Relaxed structures: MnFe3B4

One point defect at a time was put into MnFe3B4: Mn-on-Fe antisite (site 2 of 3); O interstitial. The perfect cell has 32 atoms. Its lattice was held, and the atoms relaxed.

A neutral Mn-on-Fe antisite (site 2 of 3) in MnFe3B4 (Pmm2), 32-atom cell, spin-polarized, relaxed in r2SCAN:
{"group": "Fmm2", "cell": {"a": 5.852, "b": 11.74, "c": 15.251}, "sites": [["B", "4a", 0, 0, 0.4595], ["B", "4a", 0, 0, 0.9594], ["B", "8b", 0.25, 0.25, 0.3936], ["B", "8c", 0, 0.1249, 0.2096], ["B", "8c", 0, 0.1251, 0.7096], ["B", "8c", 0, 0.2499, 0.4598], ["B", "8d", 0.2496, 0, 0.3935], ["B", "16e", 0.2499, 0.125, 0.643], ["Fe", "4a", 0, 0, 0.6029], ["Fe", "8c", 0, 0.1251, 0.3538], ["Fe", "8c", 0, 0.1252, 0.8542], ["Fe", "8c", 0, 0.2496, 0.603], ["Fe", "16e", 0.2498, 0.1252, 0.9999], ["Mn", "4a", 0, 0, 0.102], ["Mn", "8b", 0.25, 0.25, 0.2497], ["Mn", "8d", 0.2498, 0, 0.25]]}

A neutral Mn-on-Fe antisite (site 2 of 3) in MnFe3B4 (Pmm2), 32-atom cell, spin-polarized, relaxed in PBEsol:
{"group": "Fmm2", "cell": {"a": 5.877, "b": 11.456, "c": 14.858}, "sites": [["B", "4a", 0, 0, 0.4641], ["B", "4a", 0, 0, 0.9612], ["B", "8b", 0.25, 0.25, 0.3928], ["B", "8c", 0, 0.1245, 0.7109], ["B", "8c", 0, 0.1255, 0.2106], ["B", "8c", 0, 0.2497, 0.4633], ["B", "8d", 0.2491, 0, 0.392], ["B", "16e", 0.2498, 0.1252, 0.6404], ["Fe", "4a", 0, 0, 0.6064], ["Fe", "8c", 0, 0.125, 0.3556], ["Fe", "8c", 0, 0.1253, 0.855], ["Fe", "8c", 0, 0.2492, 0.6061], ["Fe", "16e", 0.2479, 0.1244, 0.9967], ["Mn", "4a", 0, 0, 0.1055], ["Mn", "8b", 0.25, 0.25, 0.248], ["Mn", "8d", 0.2489, 0, 0.2473]]}

A neutral O interstitial in MnFe3B4 (Pmm2), 32-atom cell, spin-polarized, relaxed in r2SCAN:
{"group": "Fmm2", "cell": {"a": 5.852, "b": 11.74, "c": 15.251}, "sites": [["B", "4a", 0, 0, 0.3359], ["B", "4a", 0, 0, 0.8408], ["B", "8b", 0.25, 0.25, 0.2689], ["B", "8c", 0, 0.1276, 0.5827], ["B", "8c", 0, 0.1347, 0.0777], ["B", "8c", 0, 0.2475, 0.8369], ["B", "8d", 0.2416, 0, 0.7762], ["B", "16e", 0.2494, 0.1257, 0.5169], ["Fe", "4a", 0, 0, 0.4756], ["Fe", "4a", 0, 0, 0.98], ["Fe", "8b", 0.25, 0.25, 0.1234], ["Fe", "8c", 0, 0.1225, 0.7306], ["Fe", "8c", 0, 0.1365, 0.2335], ["Fe", "8c", 0, 0.2485, 0.4768], ["Fe", "8d", 0.2173, 0, 0.6189], ["Mn", "16e", 0.249, 0.1257, 0.3753], ["O", "4a", 0, 0, 0.1707]]}

A neutral O interstitial in MnFe3B4 (Pmm2), 32-atom cell, spin-polarized, relaxed in PBEsol:
{"group": "Fmm2", "cell": {"a": 5.877, "b": 11.456, "c": 14.858}, "sites": [["B", "4a", 0, 0, 0.3353], ["B", "4a", 0, 0, 0.8428], ["B", "8b", 0.25, 0.25, 0.2661], ["B", "8c", 0, 0.1278, 0.5884], ["B", "8c", 0, 0.1356, 0.0799], ["B", "8c", 0, 0.2474, 0.8379], ["B", "8d", 0.2377, 0, 0.7726], ["B", "16e", 0.2484, 0.1259, 0.5161], ["Fe", "4a", 0, 0, 0.4764], ["Fe", "4a", 0, 0, 0.9839], ["Fe", "8b", 0.25, 0.25, 0.12], ["Fe", "8c", 0, 0.1247, 0.7338], ["Fe", "8c", 0, 0.1363, 0.2329], ["Fe", "8c", 0, 0.247, 0.4787], ["Fe", "8d", 0.2252, 0, 0.6169], ["Mn", "16e", 0.2492, 0.1252, 0.3739], ["O", "4a", 0, 0, 0.1697]]}
